Relaxed crystal structures

CaPbSe2 (R-3m), relaxed in r2SCAN+rVV10:
{"group": "R-3m", "cell": {"a": 4.255, "c": 21.112}, "sites": [["Ca", "3a", 0, 0, 0], ["Pb", "3b", 0, 0, 0.5], ["Se", "6c", 0, 0, 0.2546]]}

SrSnSe2 (R-3m), relaxed in r2SCAN+rVV10:
{"group": "R-3m", "cell": {"a": 4.34, "c": 21.381}, "sites": [["Sr", "3a", 0, 0, 0], ["Sn", "3b", 0, 0, 0.5], ["Se", "6c", 0, 0, 0.2482]]}

SrPbSe2 (I41/amd), relaxed in r2SCAN+rVV10:
{"group": "I4_1/amd", "origin": 1, "cell": {"a": 6.19, "c": 12.424}, "sites": [["Sr", "4a", 0, 0, 0], ["Pb", "4b", 0, 0, 0.5], ["Se", "8e", 0, 0, 0.2503]]}

PbMgSe2 (R-3m), relaxed in r2SCAN+rVV10:
{"group": "R-3m", "cell": {"a": 4.08, "c": 20.483}, "sites": [["Mg", "3a", 0, 0, 0], ["Pb", "3b", 0, 0, 0.5], ["Se", "6c", 0, 0, 0.2615]]}

CdZnSe2 (I-42d), relaxed in r2SCAN+rVV10:
{"group": "I-42d", "cell": {"a": 5.893, "c": 11.612}, "sites": [["Cd", "4a", 0, 0, 0], ["Zn", "4b", 0, 0, 0.5], ["Se", "8d", 0.278, 0.25, 0.125]]}

CaPbSe2 (I41/amd), relaxed in r2SCAN+rVV10:
{"group": "I4_1/amd", "origin": 1, "cell": {"a": 6.037, "c": 12.088}, "sites": [["Ca", "4a", 0, 0, 0], ["Pb", "4b", 0, 0, 0.5], ["Se", "8e", 0, 0, 0.2439]]}
